Relaxed surfaces of Zn2GeO4 (P4122)

Miller indices refer to the conventional cell with roughly a = 5.9 Å, c = 8.2 Å. A slab's termination, or an adsorbate's site, needn't be the most stable one. Unless it was free, the lattice is the bulk crystal's, which may come from another functional.

A (001) slab (16 Ge, 64 O and 32 Zn atoms), relaxed in r2SCAN:
112
Lattice="8.393 0 0 0 8.393 0 0 0 30.4517" pbc="T T F"
O 2.717 3.354 7.473
Zn 3.368 1.596 7.601
O 3.394 7.328 7.749
O 7.645 2.969 7.798
Zn 3.137 5.288 7.947
O 6.916 7.572 7.856
Zn 7.476 1.025 7.958
O 1.275 1.284 7.964
Ge 1.006 3.165 8.128
O 5.14 5.455 8.057
O 5.049 0.948 8.155
O 1.038 5.052 8.22
Ge 5.172 7.267 8.154
Zn 6.375 4.157 8.82
Zn 2.136 8.214 9.031
O 7.11 1.021 10.049
Ge 5.247 1.116 10.042
O 5.176 2.973 9.995
O 1.142 3.26 9.98
Ge 1.04 5.273 10.042
Zn 7.357 7.363 9.957
O 5.224 7.543 9.986
O 2.921 5.236 10.098
O 0.961 7.132 10.055
O 3.286 1.077 10.221
Zn 3.21 3.287 10.226
O 7.497 5.21 10.194
Zn 8.381 2.086 11.108
Zn 4.199 6.3 11.139
O 5.081 1.077 11.956
O 0.875 5.246 11.955
O 1.27 1.005 12.122
Ge 3.131 1.066 12.132
Zn 5.245 3.172 12.145
O 5.465 5.188 12.115
Ge 7.325 5.26 12.098
O 7.373 7.124 12.117
Zn 0.987 7.384 12.142
O 3.207 2.935 12.217
O 7.354 3.311 12.286
O 3.149 7.524 12.29
Zn 6.283 0.005 13.14
Zn 2.065 4.225 13.176
O 3.158 0.891 14.037
O 7.358 5.09 14.017
Zn 1.016 1.026 14.202
O 7.388 1.283 14.162
O 5.477 3.207 14.234
Ge 7.337 3.151 14.196
Zn 5.225 5.226 14.201
O 3.198 5.485 14.163
Ge 3.136 7.346 14.192
O 1.271 7.398 14.224
O 5.081 7.366 14.348
O 0.883 3.165 14.357
Zn 4.204 2.092 15.227
Zn 8.386 6.288 15.224
O 7.509 3.169 16.103
O 3.314 7.362 16.094
O 2.926 3.202 16.228
Zn 3.181 5.222 16.249
O 7.112 7.403 16.218
Zn 7.365 1.029 16.251
O 0.999 1.288 16.289
Ge 1.061 3.15 16.26
O 5.202 5.479 16.289
Ge 5.253 7.347 16.255
O 5.231 0.894 16.434
O 1.038 5.087 16.415
Zn 2.131 0.029 17.276
Zn 6.306 4.202 17.312
O 1.047 3.327 18.162
O 0.99 7.132 18.235
O 5.235 7.507 18.166
O 7.124 0.992 18.337
O 5.217 2.927 18.334
Zn 3.209 3.188 18.31
O 2.927 5.202 18.329
Ge 1.065 5.263 18.32
Zn 7.345 7.369 18.307
Ge 5.265 1.064 18.354
O 3.322 1.05 18.497
O 7.508 5.273 18.495
Zn 8.391 2.104 19.313
Zn 4.208 6.282 19.343
O 0.911 5.273 20.231
Zn 0.987 7.484 20.226
O 5.092 1.013 20.258
O 1.275 1.039 20.353
Ge 3.157 1.077 20.41
O 3.236 2.935 20.397
O 5.48 5.217 20.403
Ge 7.343 5.312 20.41
Zn 5.232 3.167 20.495
O 7.366 3.346 20.466
O 7.413 7.169 20.457
O 3.055 7.456 20.471
Zn 2.061 4.018 21.421
Zn 6.214 8.354 21.632
O 3.158 0.856 22.231
Ge 7.418 3.071 22.297
O 7.541 5.145 22.297
Ge 3.191 7.362 22.323
O 7.449 1.259 22.395
Zn 1.059 1.091 22.505
Zn 5.114 5.222 22.494
O 2.922 5.481 22.488
O 5.674 3.376 22.596
O 0.802 3.132 22.703
O 4.945 7.166 22.654
Zn 0.828 5.792 22.851
O 1.479 7.551 22.979

A (001) slab (8 Ge, 32 O and 16 Zn atoms), relaxed in r2SCAN with the first 26 atoms held:
56
Lattice="5.9347 0 0 0 5.9347 0 0 0 29.5804" pbc="T T F"
O 2.858 4.328 11.969
Zn 1.44 0 12.13
O 0.194 1.608 12.102
Ge 1.469 2.967 12.13
O 0.194 4.326 12.158
O 2.858 1.606 12.291
Zn 4.444 4.444 13.162
O 1.606 2.858 14.033
O 1.608 0.194 14.222
O 4.326 0.194 14.166
Zn 0 1.44 14.194
Ge 2.967 1.469 14.194
O 4.328 2.858 14.355
Zn 1.491 4.444 15.226
O 3.077 1.606 16.097
O 5.741 4.326 16.23
Zn 4.494 0 16.258
O 5.741 1.608 16.285
Ge 4.465 2.967 16.258
O 3.077 4.328 16.419
Zn 1.491 1.491 17.29
O 4.328 3.077 18.161
Zn 0 4.494 18.322
Ge 2.967 4.465 18.322
O 1.608 5.741 18.294
O 4.326 5.741 18.349
Zn 1.344 3.732 7.366
O 5.47 4.271 7.544
O 3.19 1.595 7.741
Zn 4.493 0.052 7.946
O 5.798 1.641 7.959
Ge 4.428 2.857 8.106
O 3.015 4.273 8.138
Zn 1.575 1.438 8.944
O 4.378 3.106 9.934
O 1.559 5.72 9.984
O 4.302 5.754 10.029
Ge 2.936 4.472 10.071
O 1.601 3.074 10.186
Zn 5.881 4.528 10.184
Zn 4.447 1.476 11.159
O 1.6 3.094 18.43
Zn 4.488 1.481 19.35
O 2.857 4.315 20.222
O 0.226 1.572 20.292
O 2.863 1.578 20.402
Ge 1.46 2.961 20.376
O 0.163 4.298 20.396
Zn 1.42 5.871 20.493
Zn 4.445 4.383 21.573
Ge 3.064 1.486 22.24
O 1.618 2.8 22.239
O 4.403 0.223 22.376
Zn 0.022 1.495 22.438
O 1.675 0.349 22.541
O 4.36 2.707 22.593

A (001) slab (8 Ge, 32 O and 16 Zn atoms), relaxed in r2SCAN with the first 26 atoms held:
56
Lattice="5.9347 0 0 0 5.9347 0 0 0 29.5804" pbc="T T F"
O 2.858 4.328 11.969
Zn 1.44 0 12.13
O 0.194 1.608 12.102
Ge 1.469 2.967 12.13
O 0.194 4.326 12.158
O 2.858 1.606 12.291
Zn 4.444 4.444 13.162
O 1.606 2.858 14.033
O 1.608 0.194 14.222
O 4.326 0.194 14.166
Zn 0 1.44 14.194
Ge 2.967 1.469 14.194
O 4.328 2.858 14.355
Zn 1.491 4.444 15.226
O 3.077 1.606 16.097
O 5.741 4.326 16.23
Zn 4.494 0 16.258
O 5.741 1.608 16.285
Ge 4.465 2.967 16.258
O 3.077 4.328 16.419
Zn 1.491 1.491 17.29
O 4.328 3.077 18.161
Zn 0 4.494 18.322
Ge 2.967 4.465 18.322
O 1.608 5.741 18.294
O 4.326 5.741 18.349
Zn 1.233 3.56 7.457
O 5.422 4.35 7.494
O 3.239 1.571 7.734
Zn 4.573 0.124 7.918
O 5.896 1.812 7.891
Ge 4.388 2.927 8.067
O 2.923 4.218 8.131
Zn 1.633 1.407 8.976
O 4.379 3.119 9.91
O 1.544 5.708 9.993
O 4.291 5.767 9.992
Ge 2.926 4.467 10.058
O 1.601 3.061 10.196
Zn 5.861 4.531 10.197
Zn 4.446 1.483 11.151
O 1.6 3.094 18.429
Zn 4.488 1.481 19.352
O 2.857 4.315 20.222
O 0.227 1.573 20.292
O 2.863 1.579 20.403
Ge 1.46 2.961 20.376
O 0.163 4.297 20.395
Zn 1.419 5.871 20.496
Zn 4.445 4.381 21.576
Ge 3.065 1.485 22.24
O 1.618 2.802 22.237
O 4.403 0.222 22.369
Zn 0.021 1.498 22.441
O 1.672 0.353 22.542
O 4.359 2.707 22.598

A (110) slab (12 Ge, 48 O and 24 Zn atoms), relaxed in r2SCAN:
84
Lattice="8.2559 0 0 0 8.393 0 0 0 26.5295" pbc="T T F"
O 2.336 7.658 7.573
Zn 1.103 6.392 7.693
O 0.298 1.001 7.824
O 2.022 2.915 7.915
O 4.001 5.576 7.902
O 5.945 7.28 7.867
Zn 8.237 2.988 8.012
Zn 6.007 5.265 8.037
O 3.944 0.863 8.1
Ge 2.083 1.137 8.171
O 6.274 3.322 8.225
O 8.225 5.123 8.192
Ge 4.172 7.375 8.173
Zn 7.188 0.045 8.863
Zn 3.109 4.173 8.933
O 2.046 0.976 9.991
Ge 6.197 3.157 10.036
O 4.054 7.381 10.001
Zn 4.191 1.07 10.122
O 6.257 1.291 10.119
Ge 8.243 5.224 10.127
O 0.03 7.106 10.059
O 4.294 3.196 10.245
O 8.114 3.324 10.167
O 6.362 5.123 10.173
O 1.898 5.244 10.252
Zn 2.068 7.414 10.325
Zn 1.016 2.12 11.208
Zn 5.158 6.283 11.209
O 6.031 3.155 12.027
Zn 6.218 1.05 12.149
O 0.163 5.251 12.062
O 4.112 1.29 12.156
Ge 4.138 3.155 12.202
O 2.229 3.314 12.205
O 3.955 5.087 12.211
Ge 2.061 5.233 12.237
Zn 8.223 7.373 12.155
O 2.061 7.102 12.263
O 6.17 7.43 12.423
O 0.033 0.986 12.455
Zn 7.232 4.159 13.239
Zn 3.104 0.037 13.29
O 4.161 3.211 14.075
O 2.042 5.159 14.107
O 6.357 0.882 14.324
Ge 0.01 1.042 14.327
O 6.189 5.487 14.267
Ge 6.189 7.357 14.293
O 8.083 7.502 14.318
O 8.24 2.907 14.373
Zn 2.09 3.146 14.381
Zn 4.095 5.216 14.374
O 1.903 1.041 14.503
O 4.29 7.339 14.467
Zn 5.144 2.076 15.322
Zn 1.03 6.307 15.32
Zn 6.196 5.175 16.204
O 0.166 1.001 16.284
O 6.026 7.346 16.277
O 3.986 0.873 16.363
O 2.129 2.906 16.41
Zn 0.063 3.127 16.407
Ge 4.115 7.365 16.402
O 2.234 7.466 16.357
Ge 2.069 1.039 16.493
O 6.174 3.221 16.538
O 8.182 5.209 16.529
O 4.158 5.483 16.471
Zn 7.237 0.024 17.597
Zn 3.06 4.152 17.666
O 2.146 0.874 18.305
O 4.097 7.467 18.338
Ge 6.211 3.059 18.359
O 8.072 3.333 18.429
Ge 0.045 5.214 18.356
Zn 4.109 1.209 18.518
Zn 1.88 7.325 18.492
O 6.15 1.281 18.615
O 8.129 7.013 18.628
O 4.426 3.195 18.705
O 1.817 5.31 18.662
Zn 5.231 6.197 18.836
O 6.464 4.932 18.956

A (103) slab (20 Ge, 80 O and 40 Zn atoms), relaxed in r2SCAN with the first 49 atoms held:
140
Lattice="5.9347 0 0 0 19.6252 0 0 0 26.3254" pbc="T T F"
O 1.606 0.08 10.914
O 2.858 4.998 10.909
O 3.077 14.588 11.012
Zn 1.44 3.473 11.439
Ge 4.465 13.286 11.439
O 3.077 11.983 11.866
O 2.858 1.948 11.969
O 1.606 6.867 11.963
O 5.741 12.064 12.036
O 0.194 2.025 12.141
O 1.608 16.659 12.119
O 4.326 16.682 12.17
O 4.328 7.002 12.255
Zn 1.491 8.807 12.378
Zn 4.444 18.633 12.372
Ge 1.469 0.781 12.687
Zn 0 5.648 12.705
Ge 2.967 5.674 12.693
Zn 4.494 10.594 12.687
Zn 0 15.539 12.669
Ge 2.967 15.513 12.681
Zn 4.444 2.554 13.002
Zn 1.491 12.38 12.996
O 4.328 14.186 13.119
O 4.326 4.505 13.205
O 0.194 19.162 13.234
O 1.608 4.529 13.255
O 5.741 9.123 13.339
O 1.606 14.321 13.411
O 2.858 19.239 13.406
O 3.077 9.204 13.509
Ge 4.465 7.902 13.935
Zn 1.44 17.714 13.935
O 3.077 6.599 14.362
O 1.606 1.482 14.46
O 5.741 6.68 14.532
O 2.858 16.189 14.465
O 1.608 11.275 14.616
O 0.194 16.267 14.637
O 4.326 11.298 14.666
O 4.328 1.618 14.751
Zn 1.491 3.423 14.875
Zn 4.444 13.249 14.869
Zn 0 0.264 15.202
Ge 2.967 0.29 15.19
Zn 4.494 5.21 15.184
Ge 2.967 10.129 15.178
Zn 0 10.155 15.165
Ge 1.469 15.022 15.184
O 0.053 2.718 6.853
O 2.708 12.328 6.883
O 1.599 17.458 6.965
O 1.773 7.523 7.083
O 4.509 7.863 7.187
O 5.883 13.048 7.169
O 4.316 17.675 7.349
Zn 0.09 6.632 7.603
Zn 4.54 9.723 7.586
Zn 5.907 16.337 7.646
Zn 4.706 1.748 7.699
Ge 1.209 12.013 7.66
Zn 1.53 19.208 7.659
Ge 3.205 6.773 7.802
Zn 4.116 13.234 7.788
Ge 2.86 16.502 7.862
O 4.37 5.423 7.992
O 0.34 10.407 7.997
Zn 1.068 3.574 8.077
O 4.19 15.246 8.096
O 5.806 0.18 8.397
O 3.147 0.434 8.402
O 1.534 15.364 8.361
O 1.59 5.341 8.488
O 3.007 10.168 8.563
Zn 1.507 8.892 8.687
Ge 4.493 18.612 8.925
O 2.923 7.301 9.547
O 1.572 12.254 9.49
O 3.044 17.433 9.478
O 4.341 2.481 9.642
O 0.278 7.473 9.614
O 5.705 17.411 9.629
O 1.608 2.422 9.656
Zn 4.407 4.491 9.725
O 4.316 12.366 9.763
Zn 1.467 14.193 9.866
Ge 2.987 1.3 10.141
Zn 4.496 15.902 10.131
Zn 0.004 1.288 10.171
Ge 1.469 6.16 10.157
Zn 0.036 11.041 10.199
Ge 2.997 11.014 10.168
Zn 4.527 7.97 10.481
Zn 1.434 17.756 10.534
O 4.313 19.603 10.606
O 0.152 4.945 10.764
O 1.608 9.933 10.795
O 4.404 9.885 10.797
O 5.737 14.511 10.876
Zn 1.486 7 15.392
Zn 4.443 16.797 15.387
O 4.302 8.791 15.671
O 0.205 13.748 15.712
O 4.334 18.778 15.732
O 1.589 18.816 15.797
O 5.756 3.741 15.887
O 3.081 3.89 15.947
O 1.561 8.911 15.901
O 2.868 13.873 15.918
Ge 4.463 2.507 16.453
Zn 1.509 12.391 16.484
O 3.059 1.28 16.888
O 2.849 10.771 16.997
O 1.594 15.765 16.977
O 5.703 1.279 17.143
O 4.421 15.85 17.119
O 1.576 5.899 17.169
O 0.242 10.894 17.248
Zn 1.383 17.671 17.448
Zn 4.311 7.995 17.51
Ge 2.954 4.641 17.619
O 4.255 5.952 17.564
Ge 1.422 9.57 17.612
Zn 1.454 1.972 17.683
Zn 5.901 4.676 17.745
Zn 4.451 11.618 17.689
Zn 0.021 14.439 17.659
Zn 4.488 19.407 17.706
Ge 2.971 14.511 17.811
O 4.306 3.437 18.084
O 4.385 13.395 18.164
O 0.105 8.454 18.305
O 1.609 13.448 18.256
O 1.611 3.727 18.448
O 3.023 18.263 18.386
O 2.689 8.601 18.511
O 5.633 17.904 18.526
Zn 1.443 7.14 18.586
Ge 4.148 16.912 18.555
O 3.279 15.605 19.325

A (112) slab (16 Ge, 64 O and 32 Zn atoms), relaxed in r2SCAN:
112
Lattice="8.393 0 0 0 11.7729 0 0 0 25.7402" pbc="T T F"
O 5.529 9.594 6.887
O 0.529 9.622 7.043
Zn 2.949 0.987 7.147
O 0.987 0.596 7.235
Ge 7.143 9.524 7.421
O 4.587 1.744 7.566
O 2.021 2.876 7.73
Zn 4.176 9.388 8.332
O 2.885 10.959 8.294
Zn 6.021 0.764 8.419
Zn 4.059 3.447 8.365
O 7.43 8.038 8.383
Ge 1.016 10.901 8.354
Ge 0.765 1.949 8.531
O 3.166 5.152 8.486
O 3.047 7.848 8.495
Zn 1.118 8.044 8.497
O 7.361 10.96 8.518
O 7.4 2.172 8.579
Zn 1.238 4.786 8.573
O 7.591 4.871 8.595
Zn 6.577 6.409 8.848
O 1.086 0.59 9.74
Ge 3.146 6.483 9.739
O 1.232 6.505 9.813
O 0.972 9.668 9.769
O 0.771 3.3 9.93
O 5.425 3.538 9.884
Ge 7.267 3.57 9.864
Zn 3.102 0.385 9.972
O 5.079 6.621 10
O 5.085 0.398 10.124
O 5.233 9.439 10.165
Zn 7.426 9.483 10.164
O 3.14 5.157 11.182
O 3.291 7.812 11.243
Zn 5.143 2.08 11.339
Zn 8.338 0.623 11.429
O 7.241 2.259 11.41
Zn 2.069 3.531 11.421
O 7.279 4.772 11.369
Zn 5.123 4.96 11.408
Zn 0.004 6.429 11.36
Ge 5.204 7.935 11.393
O 7.089 7.929 11.364
Zn 2.077 9.344 11.421
Ge 5.212 10.872 11.438
O 3.131 1.867 11.521
O 3.246 10.933 11.578
O 7.074 10.898 11.555
O 5.146 6.625 12.723
O 5.196 9.378 12.665
O 5.005 0.428 12.79
O 5.409 3.544 12.837
Ge 7.273 3.49 12.846
Zn 3.097 6.435 12.774
O 1.212 0.507 12.903
Ge 3.076 0.561 12.894
O 0.808 3.623 12.95
O 0.95 9.199 13.017
Zn 7.293 9.389 12.966
O 1 6.446 13.075
O 7.328 2.184 14.219
O 2.878 4.926 14.185
O 7.443 4.891 14.162
Zn 6.265 0.52 14.319
O 3.044 1.792 14.33
Zn 4.142 3.428 14.311
Ge 1.015 4.952 14.302
Zn 6.274 6.48 14.319
Ge 1.008 7.889 14.348
Zn 0.926 10.864 14.332
Zn 0.947 1.971 14.401
O 2.893 7.896 14.376
Zn 4.2 9.395 14.38
O 3.083 11.052 14.372
O 7.488 8.012 14.497
O 7.336 10.668 14.558
O 0.888 3.654 15.617
Zn 3.229 6.341 15.577
O 1.037 6.386 15.575
O 0.883 9.203 15.74
O 4.968 0.751 15.81
Zn 7.298 3.667 15.768
O 1.229 0.513 15.856
Ge 3.071 0.481 15.876
O 5.429 9.32 15.927
O 5.283 3.461 16
O 5.169 6.156 15.971
Ge 7.343 9.341 16.001
Zn 2.381 9.415 16.892
O 3.394 10.953 17.145
O 3.204 1.879 17.161
Ge 4.961 2.102 17.209
O 3.165 4.864 17.222
Zn 5.315 7.78 17.244
O 7.244 7.976 17.245
Zn 5.435 11.038 17.167
Zn 1.825 3.288 17.321
O 7.363 10.672 17.254
Zn 8.256 0.604 17.375
Ge 5.213 4.923 17.386
O 7.082 4.866 17.446
Zn 8.373 6.436 17.408
O 3.234 7.786 17.357
O 6.217 1.175 18.01
O 0.391 2.307 18.174
Ge 2.946 6.3 18.319
O 5.184 3.455 18.505
Zn 7.146 3.064 18.593
O 4.726 6.202 18.697
O 1.332 6.23 18.853
